Relaxed crystal structures

WRu2 (Immm), relaxed in r2SCAN:
{"group": "Immm", "cell": {"a": 2.73, "b": 8.263, "c": 3.818}, "sites": [["W", "2a", 0, 0, 0], ["Ru", "4g", 0, 0.3315, 0]]}
